Relaxed structures from a DFT study of Si on B's site in BN (F-43m)

They can include metastable forms and reference structures, such as a clean host or a free molecule. Learned potentials proposed many of the starting structures, and made any amorphous part.

A periodic cell (B127N128Si, charge -1), relaxed in DD-r2SCAN (22.4% exact exchange):
256
Lattice="-7.1836 7.1836 7.1836 7.1836 -7.1836 7.1836 7.1836 7.1836 -7.1836" pbc="T T T"
N 8.077 6.281 -6.28
B 7.181 5.387 -5.387
B 5.389 7.185 -5.389
N 8.075 4.489 -4.489
N 6.283 6.286 -4.49
N 4.491 8.084 -4.491
B 7.179 3.593 -3.593
B 10.72 3.603 -3.557
B 5.384 5.387 -3.594
B 8.969 5.396 -3.584
B 7.18 7.185 -3.592
N 4.488 2.694 -2.694
N 8.077 2.697 -2.695
N 6.282 4.49 -2.695
N 9.848 4.497 -2.67
N 4.487 6.283 -2.697
N 8.072 6.29 -2.689
N 6.282 8.081 -2.696
N 4.489 9.877 -2.696
B 3.593 1.791 -1.789
B 7.182 1.804 -1.803
B 10.779 1.8 -1.796
B 5.383 3.591 -1.798
B 8.97 3.601 -1.787
B 3.583 5.379 -1.8
B 7.179 5.387 -1.795
B 5.384 7.176 -1.802
B 3.588 8.976 -1.802
N 0.905 0.876 -0.876
N 4.495 0.896 -0.896
N 8.087 0.912 -0.911
N 11.678 0.899 -0.899
N 2.714 2.688 -0.877
N 6.284 2.695 -0.9
N 9.878 2.699 -0.899
N 0.903 4.485 -0.889
N 4.488 4.487 -0.898
N 8.072 4.491 -0.892
N 2.691 6.281 -0.9
N 6.282 6.281 -0.9
N 4.488 8.072 -0.908
N 2.683 9.876 -0.908
B 0.005 -0.004 0.005
B 3.591 0.001 0.003
B 7.195 0.024 -0.019
B 10.784 0.007 -0.005
B 1.803 1.79 0.004
B 5.39 1.796 0.001
B 8.986 1.805 -0.005
B 0.003 3.59 -0.002
B 3.595 3.583 0.005
B 7.18 3.593 0
B 1.793 5.377 -0.002
B 5.384 5.383 -0.003
B 3.587 7.175 -0.005
B 7.182 7.175 -0.002
B 1.786 8.975 -0.005
B 5.388 8.96 -0.018
B 3.571 10.776 -0.018
B 1.787 12.57 -0.002
N 4.488 -0.898 0.898
N 8.123 -0.856 0.855
N 11.675 -0.896 0.896
N -0.898 0.897 0.9
N 2.696 0.895 0.906
N 6.291 0.903 0.891
N 9.889 0.91 0.893
N 0.9 2.691 0.902
N 4.496 2.691 0.904
N 8.083 2.696 0.896
N -0.898 4.49 0.901
N 2.696 4.486 0.901
N 6.283 4.488 0.899
N 0.895 6.283 0.898
N 4.487 6.28 0.896
N 8.077 6.281 0.903
N -0.902 8.084 0.901
N 2.684 8.073 0.896
N 6.287 8.065 0.892
N 4.455 9.843 0.852
N 0.892 9.875 0.896
N 2.676 11.675 0.892
B 7.251 -1.728 1.734
B 3.532 -1.759 1.807
B 10.776 -1.793 1.794
B 1.786 0.009 1.805
B 5.39 0.003 1.802
B 8.997 0.018 1.787
B -0.001 1.798 1.795
B 3.596 1.789 1.804
B 7.186 1.797 1.794
B 10.782 1.804 1.792
B -1.794 3.594 1.793
B 1.797 3.587 1.795
B 5.389 3.588 1.797
B 8.981 3.594 1.794
B -0.003 5.386 1.793
B 3.59 5.381 1.794
B 7.182 5.386 1.797
B 1.788 7.176 1.792
B 5.386 7.173 1.795
B -0.007 8.979 1.794
B 3.574 8.962 1.797
B 1.784 10.774 1.795
N 6.327 -0.879 2.646
N 11.672 -2.691 2.693
N 4.322 -2.638 2.741
N 2.662 -0.873 2.701
N 9.882 -0.891 2.69
N 0.888 0.905 2.696
N 4.491 0.896 2.699
N 8.088 0.903 2.69
N -0.9 2.696 2.694
N 2.694 2.693 2.695
N 6.288 2.693 2.693
N 9.879 2.696 2.693
N -2.693 4.489 2.694
N 0.898 4.489 2.693
N 4.491 4.487 2.693
N 8.081 4.488 2.694
N -0.899 6.286 2.693
N 2.691 6.281 2.691
N 6.285 6.279 2.695
N -2.695 8.083 2.695
N 0.893 8.08 2.691
N 4.483 8.066 2.696
N -0.901 9.88 2.693
N 2.678 9.871 2.696
B 6.902 -3.328 3.34
B 5.651 -2.077 3.34
B 10.766 -3.592 3.593
B 8.977 -1.801 3.59
B 3.597 -0.004 3.632
B 7.178 -0.001 3.59
B 10.775 0 3.588
B -1.796 1.796 3.589
B 1.791 1.8 3.596
B 5.387 1.787 3.593
B 8.979 1.796 3.588
B 0 3.593 3.589
B 3.595 3.587 3.589
B 7.182 3.589 3.59
B -1.796 5.388 3.589
B 1.797 5.385 3.586
B 5.388 5.384 3.591
B 8.98 5.385 3.592
B -3.588 7.18 3.596
B -0.003 7.186 3.586
B 3.589 7.176 3.591
B 7.191 7.174 3.6
B 5.399 8.925 3.627
B -1.801 8.984 3.589
B 1.787 8.977 3.591
N 4.492 -4.487 4.489
N 9.874 -2.698 4.487
N 8.078 -0.901 4.489
N 2.671 0.921 4.497
N 6.281 0.896 4.487
N 9.876 0.897 4.487
N 0.894 2.7 4.487
N 4.489 2.693 4.49
N 8.078 2.692 4.487
N -0.897 4.492 4.486
N 2.701 4.489 4.481
N 6.285 4.487 4.489
N 9.876 4.487 4.488
N -2.689 6.282 4.487
N 0.902 6.29 4.482
N 4.492 6.281 4.488
N 8.085 6.277 4.494
N -4.468 8.059 4.497
N -0.899 8.089 4.481
N 2.695 8.083 4.486
N 6.292 8.053 4.513
N 6.289 -2.69 4.568
N 4.418 -0.824 4.556
B 7.223 -5.379 5.384
B 5.394 -3.585 5.404
B 8.968 -3.629 5.378
B 3.6 -1.756 5.383
B 7.18 -1.799 5.406
B 1.792 0.007 5.395
B 5.35 -0.011 5.378
B 8.973 -0.006 5.384
B 0.001 1.794 5.383
B 3.586 1.797 5.394
B 7.174 1.788 5.383
B -1.796 3.592 5.38
B 1.807 3.594 5.375
B 5.386 3.588 5.386
B 8.972 3.589 5.381
B -3.595 5.389 5.383
B 0.007 5.396 5.373
B 3.599 5.387 5.381
B 7.183 5.384 5.388
B -5.381 7.181 5.395
B -1.794 7.195 5.375
B 1.801 7.19 5.38
B 5.397 7.175 5.397
N 6.291 -4.494 6.293
N 4.485 -2.688 6.293
N 2.672 -0.89 6.308
N 6.28 -0.892 6.295
N 0.89 0.901 6.289
N 4.483 0.919 6.307
N 8.077 0.895 6.284
N -0.896 2.693 6.276
N 2.691 2.7 6.288
N 6.282 2.693 6.285
N -2.695 4.492 6.276
N 0.923 4.496 6.258
N 4.491 4.489 6.284
N 8.077 4.486 6.283
N -4.487 6.279 6.289
N -0.892 6.311 6.258
N 2.707 6.292 6.272
N 6.286 6.277 6.292
B 0.035 3.597 7.134
B -1.791 5.424 7.134
B 5.397 -5.384 7.181
B 3.595 -3.581 7.181
B 1.791 -1.79 7.189
B 5.385 -1.792 7.181
B 3.585 0.008 7.188
B 7.172 -0.002 7.181
B 1.796 1.796 7.186
B 5.378 1.8 7.188
B 3.592 3.594 7.185
B 7.178 3.589 7.181
B 1.819 5.4 7.165
B 5.389 5.385 7.184
N -0.812 4.576 7.952
N 4.493 -4.486 8.081
N 2.692 -2.693 8.084
N 4.486 -0.895 8.085
N 2.69 0.901 8.089
N 0.897 2.693 8.082
N 4.487 2.701 8.088
N 2.698 4.495 8.075
N 6.283 4.488 8.082
B 3.593 -1.796 8.979
B 1.804 -0.009 8.989
B 5.383 0.002 8.978
B 0.037 1.736 8.991
B 3.584 1.801 8.987
B 1.798 3.595 8.986
B 5.383 3.594 8.981
Si -1.716 3.672 9.065
N 0.916 4.532 9.829
N 2.7 -0.907 9.879
N 0.922 0.867 9.885
N -0.843 2.527 9.925
N 2.692 2.696 9.883
B 3.592 -3.591 10.772
B 1.792 1.802 10.816
N 0.971 2.623 11.74

A periodic cell (B127N128Si, charge +1), relaxed in r2SCAN:
256
Lattice="-7.2192 7.2192 7.2192 7.2192 -7.2192 7.2192 7.2192 7.2192 -7.2192" pbc="T T T"
B 7.215 5.375 -5.374
B 5.374 7.216 -5.374
N 4.509 4.51 -4.509
N 8.121 4.497 -4.497
N 6.313 6.315 -4.506
N 4.496 8.122 -4.497
B 3.607 3.608 -3.608
B 7.216 3.599 -3.598
B 5.407 5.408 -3.599
B 3.598 7.217 -3.598
N 4.513 2.707 -2.707
N 8.119 2.704 -2.703
N 2.706 4.514 -2.707
N 6.315 4.51 -2.704
N 4.509 6.316 -2.704
N 2.703 8.12 -2.703
B 3.62 1.808 -1.807
B 7.217 1.803 -1.802
B 10.818 1.811 -1.811
B 1.807 3.621 -1.807
B 5.414 3.609 -1.801
B 9.02 3.61 -1.803
B 3.608 5.415 -1.801
B 7.217 5.414 -1.801
B 1.801 7.218 -1.802
B 5.413 7.218 -1.801
B 3.609 9.021 -1.803
B 1.81 10.819 -1.811
N 0.969 0.971 -0.97
N 4.512 0.902 -0.902
N 8.12 0.902 -0.901
N 11.725 0.905 -0.904
N 2.721 2.722 -0.902
N 6.316 2.707 -0.901
N 9.922 2.709 -0.903
N 0.901 4.514 -0.902
N 4.515 4.515 -0.9
N 8.119 4.512 -0.902
N 2.706 6.317 -0.901
N 6.316 6.317 -0.901
N 0.901 8.121 -0.901
N 4.511 8.121 -0.902
N 2.708 9.923 -0.903
N 0.904 11.726 -0.904
Si -0.001 0 0
B 3.619 0 0
B 7.218 0 0
B 10.817 0 0
B 1.843 1.844 0.004
B 5.417 1.805 0.002
B 9.019 1.806 -0.001
B -0.001 3.621 0
B 3.619 3.62 0.002
B 7.218 3.61 0
B 1.804 5.418 0.001
B 5.416 5.417 0.001
B -0.001 7.219 0
B 3.609 7.219 0
B 1.804 9.021 -0.001
B -0.001 10.818 0
N 4.512 -0.903 0.903
N 8.12 -0.902 0.902
N 11.725 -0.905 0.905
N 2.711 0.905 0.905
N 6.316 0.902 0.902
N 9.924 0.903 0.903
N 0.903 2.713 0.905
N 4.514 2.709 0.904
N 8.12 2.707 0.902
N -0.904 4.514 0.903
N 2.708 4.515 0.904
N 6.317 4.512 0.903
N 0.901 6.317 0.902
N 4.512 6.318 0.903
N -0.903 8.121 0.902
N 2.706 8.122 0.902
N 0.901 9.925 0.903
N -0.906 11.726 0.905
N 0.969 -0.971 0.971
N -0.972 0.971 0.971
B 3.62 -1.808 1.808
B 7.217 -1.802 1.803
B 10.818 -1.811 1.812
B 1.843 0.003 1.845
B 5.417 0.001 1.806
B 9.019 -0.001 1.806
B 0.002 1.844 1.845
B 3.618 1.811 1.811
B 7.219 1.803 1.803
B 10.816 1.808 1.808
B -1.809 3.621 1.808
B 1.81 3.619 1.811
B 5.416 3.61 1.804
B 9.022 3.609 1.802
B 0 5.418 1.806
B 3.609 5.417 1.804
B 7.219 5.414 1.802
B -1.804 7.218 1.803
B 1.802 7.22 1.803
B 5.413 7.22 1.802
B -0.002 9.021 1.806
B 3.608 9.023 1.802
B -1.812 10.819 1.812
B 1.807 10.818 1.808
N 4.513 -2.707 2.708
N 8.119 -2.704 2.704
N 2.721 -0.903 2.723
N 6.315 -0.901 2.707
N 9.922 -0.903 2.71
N 0.903 0.904 2.713
N 4.514 0.903 2.709
N 8.12 0.901 2.707
N -0.904 2.722 2.722
N 2.708 2.709 2.71
N 6.317 2.704 2.704
N 9.923 2.707 2.708
N -2.708 4.514 2.708
N 0.902 4.515 2.709
N 4.511 4.512 2.706
N 8.122 4.51 2.705
N -0.902 6.317 2.707
N 2.702 6.318 2.704
N 6.316 6.317 2.706
N -2.705 8.12 2.704
N 0.9 8.122 2.707
N 4.509 8.123 2.705
N -0.905 9.923 2.71
N 2.706 9.925 2.708
B 3.607 -3.608 3.608
B 7.216 -3.599 3.599
B 1.807 -1.808 3.621
B 5.414 -1.802 3.61
B 9.02 -1.804 3.61
B -0.001 0 3.621
B 3.619 0.002 3.621
B 7.218 0 3.61
B -1.809 1.808 3.621
B 1.81 1.811 3.62
B 5.416 1.804 3.61
B 9.022 1.802 3.61
B -3.609 3.608 3.608
B 0.001 3.62 3.621
B 3.61 3.611 3.612
B 7.22 3.599 3.599
B -1.803 5.415 3.61
B 1.803 5.417 3.61
B 5.41 5.411 3.599
B -3.6 7.217 3.599
B -0.001 7.219 3.61
B 3.598 7.221 3.599
B -1.805 9.021 3.61
B 1.801 9.023 3.61
N 4.509 -4.51 4.51
N 8.121 -4.497 4.497
N 2.706 -2.707 4.514
N 6.315 -2.704 4.511
N 0.901 -0.903 4.514
N 4.514 -0.901 4.516
N 8.119 -0.902 4.513
N -0.904 0.902 4.514
N 2.708 0.903 4.515
N 6.317 0.902 4.513
N -2.708 2.707 4.514
N 0.902 2.709 4.515
N 4.511 2.705 4.512
N 8.122 2.704 4.51
N -4.511 4.51 4.51
N -0.902 4.516 4.516
N 2.704 4.512 4.512
N 6.315 4.497 4.497
N -2.705 6.316 4.51
N 0.901 6.318 4.513
N 4.496 6.317 4.497
N -4.498 8.122 4.497
N -0.904 8.121 4.513
N 2.703 8.123 4.51
B 7.215 -5.375 5.375
B 5.407 -3.6 5.408
B 3.608 -1.802 5.416
B 7.217 -1.801 5.414
B 1.804 0.001 5.418
B 5.415 0.001 5.417
B 0 1.806 5.418
B 3.609 1.803 5.418
B 7.219 1.801 5.414
B -1.803 3.609 5.416
B 1.802 3.61 5.418
B 5.41 3.598 5.412
B -3.601 5.408 5.408
B -0.001 5.417 5.417
B 3.597 5.411 5.412
B 7.222 5.375 5.375
B -5.376 7.216 5.375
B -1.803 7.218 5.414
B 1.8 7.22 5.414
B 5.374 7.223 5.375
N 6.248 6.249 6.249
N 6.313 -4.507 6.315
N 4.509 -2.704 6.316
N 2.705 -0.901 6.317
N 6.316 -0.902 6.318
N 0.901 0.902 6.318
N 4.511 0.902 6.318
N -0.902 2.707 6.317
N 2.702 2.703 6.319
N 6.316 2.706 6.317
N -2.705 4.51 6.316
N 0.901 4.512 6.318
N 4.496 4.497 6.317
N -4.508 6.315 6.315
N -0.903 6.317 6.318
N 2.704 6.317 6.317
B 5.374 -5.375 7.216
B 3.598 -3.599 7.218
B 1.802 -1.803 7.219
B 5.412 -1.801 7.218
B -0.001 0 7.22
B 3.608 0 7.22
B -1.804 1.803 7.219
B 1.801 1.802 7.22
B 5.413 1.801 7.221
B -3.6 3.599 7.218
B -0.001 3.61 7.22
B 3.598 3.599 7.221
B -5.376 5.375 7.216
B -1.803 5.414 7.218
B 1.8 5.414 7.221
B 5.374 5.375 7.223
N 4.496 -4.497 8.122
N 2.703 -2.704 8.12
N 0.901 -0.902 8.121
N 4.511 -0.902 8.121
N -0.903 0.902 8.121
N 2.706 0.901 8.122
N -2.705 2.704 8.12
N 0.9 2.707 8.122
N 4.509 2.704 8.123
N -4.498 4.497 8.122
N -0.904 4.513 8.121
N 2.703 4.51 8.123
B 3.609 -1.804 9.021
B 1.804 -0.001 9.021
B -0.002 1.806 9.021
B 3.608 1.802 9.023
B -1.805 3.61 9.021
B 1.801 3.609 9.023
N 2.708 -0.903 9.924
N 0.901 0.902 9.925
N -0.905 2.709 9.924
N 2.706 2.707 9.925
B 1.81 -1.811 10.819
B -0.001 0 10.818
B -1.812 1.811 10.819
B 1.807 1.808 10.818
N 0.904 -0.905 11.726
N -0.906 0.905 11.726

A periodic cell (B127N128Si, charge -1), relaxed in r2SCAN:
256
Lattice="-7.2192 7.2192 7.2192 7.2192 -7.2192 7.2192 7.2192 7.2192 -7.2192" pbc="T T T"
N 8.117 6.312 -6.311
B 7.216 5.413 -5.414
B 5.416 7.221 -5.416
N 8.114 4.511 -4.511
N 6.314 6.317 -4.512
N 4.514 8.124 -4.513
B 7.215 3.611 -3.611
B 10.772 3.621 -3.575
B 5.411 5.413 -3.612
B 9.013 5.422 -3.601
B 7.216 7.221 -3.61
N 4.511 2.707 -2.707
N 8.116 2.71 -2.709
N 6.313 4.512 -2.709
N 9.897 4.519 -2.684
N 4.509 6.314 -2.711
N 8.112 6.321 -2.703
N 6.314 8.121 -2.709
N 4.511 9.926 -2.709
B 3.611 1.8 -1.798
B 7.218 1.813 -1.812
B 10.833 1.809 -1.805
B 5.41 3.609 -1.807
B 9.015 3.62 -1.796
B 3.601 5.405 -1.809
B 7.215 5.414 -1.804
B 5.411 7.212 -1.811
B 3.605 9.02 -1.811
N 0.91 0.881 -0.88
N 4.518 0.9 -0.9
N 8.127 0.916 -0.916
N 11.736 0.904 -0.904
N 2.727 2.701 -0.881
N 6.315 2.709 -0.905
N 9.927 2.713 -0.904
N 0.908 4.507 -0.893
N 4.511 4.509 -0.903
N 8.112 4.513 -0.896
N 2.704 6.312 -0.905
N 6.313 6.312 -0.905
N 4.51 8.112 -0.913
N 2.697 9.925 -0.913
B 0.005 -0.004 0.005
B 3.61 0.001 0.003
B 7.231 0.024 -0.019
B 10.838 0.007 -0.005
B 1.812 1.798 0.005
B 5.417 1.805 0.001
B 9.03 1.815 -0.005
B 0.003 3.608 -0.002
B 3.613 3.6 0.004
B 7.216 3.611 0
B 1.802 5.403 -0.003
B 5.411 5.409 -0.003
B 3.604 7.21 -0.005
B 7.217 7.211 -0.002
B 1.795 9.019 -0.005
B 5.414 9.004 -0.018
B 3.589 10.829 -0.018
B 1.796 12.632 -0.002
N 4.511 -0.903 0.903
N 8.163 -0.86 0.859
N 11.733 -0.9 0.9
N -0.902 0.901 0.905
N 2.71 0.899 0.91
N 6.322 0.908 0.896
N 9.939 0.915 0.897
N 0.905 2.704 0.906
N 4.518 2.704 0.909
N 8.123 2.71 0.9
N -0.903 4.512 0.906
N 2.709 4.508 0.905
N 6.314 4.51 0.903
N 0.899 6.314 0.902
N 4.509 6.311 0.9
N 8.117 6.313 0.908
N -0.907 8.124 0.905
N 2.698 8.113 0.9
N 6.317 8.104 0.896
N 0.896 9.924 0.9
N 4.477 9.892 0.857
N 2.689 11.732 0.896
B 7.288 -1.736 1.743
B 3.549 -1.769 1.817
B 10.83 -1.801 1.803
B 1.795 0.009 1.814
B 5.417 0.002 1.811
B 9.042 0.018 1.795
B -0.001 1.807 1.805
B 3.614 1.797 1.813
B 7.222 1.806 1.803
B 10.836 1.813 1.8
B -1.803 3.612 1.802
B 1.806 3.605 1.804
B 5.416 3.605 1.806
B 9.025 3.612 1.803
B -0.003 5.412 1.802
B 3.608 5.408 1.803
B 7.217 5.412 1.806
B 1.797 7.212 1.801
B 5.412 7.208 1.804
B -0.007 9.023 1.803
B 3.592 9.007 1.805
B 1.793 10.827 1.804
N 11.73 -2.704 2.706
N 2.676 -0.878 2.715
N 6.358 -0.883 2.659
N 9.931 -0.895 2.703
N 0.893 0.909 2.709
N 4.514 0.901 2.712
N 8.128 0.907 2.703
N -0.904 2.709 2.707
N 2.708 2.706 2.708
N 6.319 2.707 2.706
N 9.928 2.709 2.706
N -2.706 4.511 2.707
N 0.902 4.511 2.706
N 4.513 4.509 2.706
N 8.121 4.51 2.707
N -0.904 6.317 2.706
N 2.704 6.312 2.705
N 6.316 6.31 2.708
N -2.709 8.123 2.708
N 0.897 8.119 2.705
N 4.504 8.106 2.709
N -0.906 9.928 2.706
N 2.691 9.919 2.709
N 4.341 -2.652 2.755
B 6.941 -3.348 3.361
B 5.675 -2.083 3.361
B 10.82 -3.609 3.611
B 9.022 -1.81 3.607
B 7.214 -0.001 3.607
B 10.828 0 3.606
B -1.805 1.805 3.607
B 1.8 1.809 3.614
B 5.414 1.796 3.611
B 9.023 1.805 3.606
B 0 3.61 3.607
B 3.613 3.605 3.606
B 7.218 3.607 3.607
B -1.805 5.415 3.607
B 1.806 5.412 3.604
B 5.415 5.41 3.608
B 9.025 5.412 3.61
B -3.606 7.215 3.614
B -0.003 7.221 3.604
B 3.606 7.211 3.608
B 7.227 7.209 3.618
B -1.81 9.028 3.607
B 1.796 9.021 3.608
B 5.426 8.968 3.644
B 3.616 -0.004 3.65
N 4.514 -4.509 4.511
N 9.923 -2.711 4.509
N 8.118 -0.906 4.511
N 2.684 0.925 4.519
N 6.312 0.9 4.509
N 9.925 0.901 4.509
N 0.898 2.713 4.509
N 4.511 2.706 4.512
N 8.118 2.705 4.509
N -0.901 4.514 4.508
N 2.714 4.511 4.504
N 6.316 4.509 4.511
N 9.925 4.509 4.51
N -2.702 6.313 4.509
N 0.906 6.321 4.504
N 4.514 6.312 4.51
N 8.125 6.308 4.517
N -4.49 8.099 4.519
N -0.904 8.129 4.504
N 2.708 8.123 4.508
N 6.323 8.093 4.535
N 6.32 -2.703 4.592
N 4.441 -0.83 4.578
B 7.259 -5.405 5.41
B 5.421 -3.602 5.431
B 9.012 -3.647 5.404
B 3.618 -1.764 5.41
B 7.215 -1.808 5.433
B 1.801 0.007 5.422
B 5.376 -0.012 5.404
B 9.017 -0.006 5.411
B 0 1.803 5.409
B 3.604 1.806 5.421
B 7.21 1.797 5.41
B -1.805 3.61 5.407
B 1.816 3.612 5.402
B 5.413 3.606 5.413
B 9.016 3.607 5.408
B -3.612 5.415 5.409
B 0.007 5.422 5.399
B 3.617 5.414 5.407
B 7.218 5.41 5.415
B -5.408 7.216 5.422
B -1.803 7.231 5.402
B 1.81 7.225 5.406
B 5.424 7.211 5.423
N 6.323 -4.517 6.324
N 4.507 -2.701 6.324
N 2.685 -0.894 6.339
N 6.311 -0.897 6.326
N 0.895 0.905 6.32
N 4.505 0.923 6.338
N 8.117 0.9 6.315
N -0.9 2.706 6.307
N 2.705 2.714 6.319
N 6.313 2.706 6.316
N -2.709 4.515 6.307
N 0.928 4.518 6.289
N 4.513 4.511 6.315
N 8.116 4.508 6.314
N -4.51 6.31 6.32
N -0.897 6.343 6.289
N 2.72 6.323 6.303
N 6.317 6.308 6.323
B 5.425 -5.411 7.216
B 3.612 -3.599 7.216
B 1.8 -1.799 7.225
B 5.412 -1.801 7.217
B 3.602 0.008 7.224
B 7.207 -0.002 7.217
B 1.805 1.805 7.222
B 5.404 1.808 7.224
B 0.035 3.616 7.17
B 3.609 3.613 7.22
B 7.213 3.607 7.216
B -1.799 5.45 7.17
B 1.828 5.427 7.2
B 5.416 5.412 7.219
N -0.816 4.599 7.992
N 4.516 -4.508 8.121
N 2.705 -2.706 8.124
N 4.508 -0.9 8.125
N 2.703 0.906 8.129
N 0.901 2.707 8.122
N 4.509 2.714 8.128
N 2.712 4.518 8.115
N 6.314 4.51 8.122
B 3.611 -1.805 9.024
B 1.813 -0.009 9.034
B 5.409 0.002 9.023
B 0.036 1.745 9.036
B 3.601 1.81 9.032
B 1.807 3.613 9.03
B 5.409 3.612 9.025
Si -1.723 3.692 9.113
N 2.713 -0.911 9.928
N 0.926 0.871 9.934
N 2.705 2.71 9.932
N 0.921 4.554 9.878
N -0.848 2.537 9.974
B 3.609 -3.609 10.826
B 1.8 1.812 10.869
N 0.975 2.637 11.797
